Relaxed surfaces of LaYO2CN2 (P2/m)

Miller indices refer to the conventional cell with roughly a = 6.7 Å, b = 3.8 Å, c = 8.3 Å, beta = 90.1°. A slab's termination, or an adsorbate's site, needn't be the most stable one. Unless it was free, the lattice is the bulk crystal's, which may come from another functional.

A (111) slab (8 C, 8 La, 16 N, 16 O and 8 Y atoms), relaxed in r2SCAN+rVV10:
56
Lattice="7.6906 0 0 1.9082 8.8728 0 0 0 26.5973" pbc="T T F"
O 3.746 0.426 7.964
O 7.77 0.47 7.971
N 5.956 4.065 8.517
La 7.699 8.229 8.523
N 1.711 4.078 8.569
C 5.783 5.271 8.666
Y 3.801 8.322 8.737
C 1.862 5.276 8.786
La 3.834 2.492 8.88
N 5.605 6.478 8.85
Y 7.679 2.398 9.028
N 2.021 6.476 9.03
O 5.776 1.398 9.678
O 1.898 1.47 9.733
O 7.735 7.801 10.855
O 3.774 7.855 10.922
N 7.537 2.718 11.49
N 4.01 2.707 11.563
La 5.772 6.716 11.572
C 3.83 3.909 11.725
Y 1.894 6.843 11.661
C 7.682 3.897 11.802
Y 5.76 0.962 11.893
N 3.654 5.109 11.893
La 1.934 1.087 12.013
N 7.826 5.07 12.118
O 7.623 0.014 12.668
O 5.82 8.816 12.677
O 1.857 6.434 13.92
O 5.836 6.363 13.929
N 5.633 1.306 14.479
La 3.834 5.289 14.585
N 2.114 1.267 14.704
Y 7.699 5.414 14.704
C 5.777 2.479 14.795
C 1.938 2.467 14.872
Y 5.783 8.406 14.936
N 1.758 3.669 15.034
La 1.904 8.533 15.026
N 5.922 3.659 15.108
O 3.903 7.394 15.675
O 7.632 7.448 15.742
O 3.871 4.906 16.864
O 7.683 4.978 16.919
Y 5.78 3.978 17.569
N 5.656 8.774 17.568
La 1.934 3.885 17.717
N 2.072 8.771 17.747
C 3.906 1.101 17.812
C 7.676 1.106 17.931
Y 3.876 6.928 17.86
N 4.057 2.298 18.029
N 7.503 2.311 18.08
La 7.669 7.021 18.075
O 5.689 5.907 18.626
O 2.023 5.951 18.634

A (20-1) slab (8 C, 8 La, 16 N, 16 O and 8 Y atoms), relaxed in r2SCAN+rVV10:
56
Lattice="3.8379 0 0 0 17.7414 0 0 0 26.7075" pbc="T T F"
O 1.919 9.32 7.932
O 0 0.21 7.998
N 1.919 4.037 8.417
N 0 12.804 8.513
La 0 8.194 8.639
C 0 14.018 8.706
Y 1.919 17.018 8.703
C 1.919 5.201 8.795
La 0 2.338 8.868
N 0 15.232 8.932
Y 1.919 11.23 8.957
N 1.919 6.372 9.184
O 1.919 1.293 9.699
O 0 10.271 9.69
O 1.919 16.614 10.873
O 0 7.788 11.012
N 1.919 11.64 11.358
N 0 2.646 11.531
C 0 3.861 11.738
Y 1.919 6.8 11.697
La 0 15.534 11.689
Y 1.919 0.933 11.879
C 1.919 12.746 11.877
N 0 5.069 11.953
La 0 9.929 12.026
N 1.919 13.852 12.398
O 0 17.704 12.601
O 1.919 8.839 12.8
O 1.919 6.405 13.908
O 0 15.281 14.106
N 1.919 1.392 14.309
La 0 5.315 14.682
C 1.919 2.498 14.831
N 0 10.175 14.755
Y 1.919 14.311 14.828
Y 1.919 8.444 15.011
C 0 11.383 14.969
La 0 17.451 15.018
N 0 12.598 15.176
N 1.919 3.604 15.35
O 0 7.456 15.696
O 1.919 16.371 15.835
O 0 4.973 17.018
O 1.919 13.951 17.009
N 1.919 8.872 17.524
N 0 0.012 17.775
Y 1.919 4.014 17.75
La 0 12.905 17.84
C 1.919 10.043 17.913
C 0 1.226 18.001
Y 1.919 15.968 18.005
La 0 7.05 18.069
N 0 2.44 18.194
N 1.919 11.207 18.291
O 0 15.034 18.709
O 1.919 5.924 18.775

A (001) slab (4 C, 4 La, 8 N, 8 O and 4 Y atoms), relaxed in r2SCAN+rVV10:
28
Lattice="3.8379 0 0 0 6.6646 0 0 0 30.426" pbc="T T F"
O 1.919 1.043 7.82
O 0 4.57 7.819
La 0 2.261 8.369
Y 1.919 5.585 8.494
N 1.919 3.471 9.859
N 0 6.622 9.893
C 0 0.054 11.12
C 1.919 3.294 11.076
N 0 0.142 12.345
N 1.919 3.131 12.291
La 0 4.438 13.658
Y 1.919 1.108 13.786
O 1.919 5.614 14.338
O 0 2.164 14.387
O 0 4.501 16.039
O 1.919 1.051 16.088
Y 1.919 5.557 16.64
La 0 2.226 16.768
N 1.919 3.534 18.135
N 0 6.523 18.081
C 0 6.61 19.306
C 1.919 3.37 19.35
N 0 0.043 20.533
N 1.919 3.194 20.567
Y 1.919 1.08 21.932
La 0 4.404 22.057
O 0 2.095 22.607
O 1.919 5.622 22.606

A (111) slab (12 C, 12 La, 24 N, 24 O and 12 Y atoms), relaxed in r2SCAN+rVV10 with the first 28 atoms held:
84
Lattice="7.6906 0 0 1.9082 8.8728 0 0 0 32.7628" pbc="T T F"
O 1.864 6.45 13.986
O 5.817 6.388 14.027
N 5.661 1.455 14.322
N 2.093 1.406 14.475
C 1.927 2.564 14.84
C 5.772 2.564 14.84
La 3.843 5.359 14.773
Y 7.684 5.463 14.813
Y 5.768 8.538 14.867
La 1.919 8.643 14.907
N 1.76 3.722 15.205
N 5.883 3.673 15.358
O 3.897 7.551 15.694
O 7.635 7.613 15.653
O 3.902 5.14 17.11
O 7.64 5.202 17.068
N 3.745 0.207 17.405
N 0.178 0.158 17.557
C 3.857 1.316 17.923
C 7.702 1.316 17.923
La 1.927 4.11 17.856
Y 5.769 4.215 17.896
Y 3.852 7.29 17.95
La 7.694 7.394 17.99
N 7.535 2.474 18.288
N 3.968 2.425 18.441
O 5.72 6.365 18.736
O 1.982 6.303 18.777
O 3.758 0.218 7.926
O 0.077 0.268 7.928
N 5.959 3.905 8.379
N 1.723 3.933 8.477
La 7.703 8.04 8.528
C 5.788 5.093 8.637
Y 3.805 8.141 8.717
La 3.845 2.333 8.757
C 1.873 5.113 8.774
Y 7.679 2.249 8.917
N 5.61 6.283 8.918
N 2.03 6.297 9.09
O 1.9 1.33 9.619
O 5.785 1.261 9.602
O 3.783 7.737 10.917
O 7.732 7.681 10.87
N 4.003 2.677 11.384
N 7.553 2.691 11.352
La 5.769 6.625 11.633
C 3.835 3.841 11.732
Y 1.9 6.748 11.702
Y 5.76 0.922 11.814
C 7.681 3.829 11.8
La 1.944 1.042 11.892
N 3.67 5.004 12.084
N 7.808 4.962 12.252
O 5.825 8.792 12.625
O 9.535 8.854 12.575
O 5.712 3.961 20.138
O 2.001 3.899 20.188
N 3.729 7.791 20.51
N 7.867 7.749 20.679
La 7.685 2.838 20.871
Y 3.869 2.958 20.949
C 5.794 0.039 21.03
C 1.947 0.051 20.963
Y 1.946 6.005 21.061
La 5.768 6.128 21.129
N 2.075 1.189 21.411
N 5.625 1.204 21.379
O 7.754 5.016 21.846
O 3.805 5.072 21.893
O 7.729 2.55 23.144
O 3.843 2.62 23.161
N 1.816 6.456 23.673
Y 1.95 1.632 23.846
N 5.927 6.47 23.845
La 5.783 1.547 24.006
Y 7.731 4.612 24.046
C 1.973 7.64 23.989
C 5.749 7.66 24.126
La 3.834 4.713 24.235
N 2.123 8.82 24.286
N 5.578 8.848 24.384
O 1.861 3.612 24.835
O 5.871 3.662 24.837
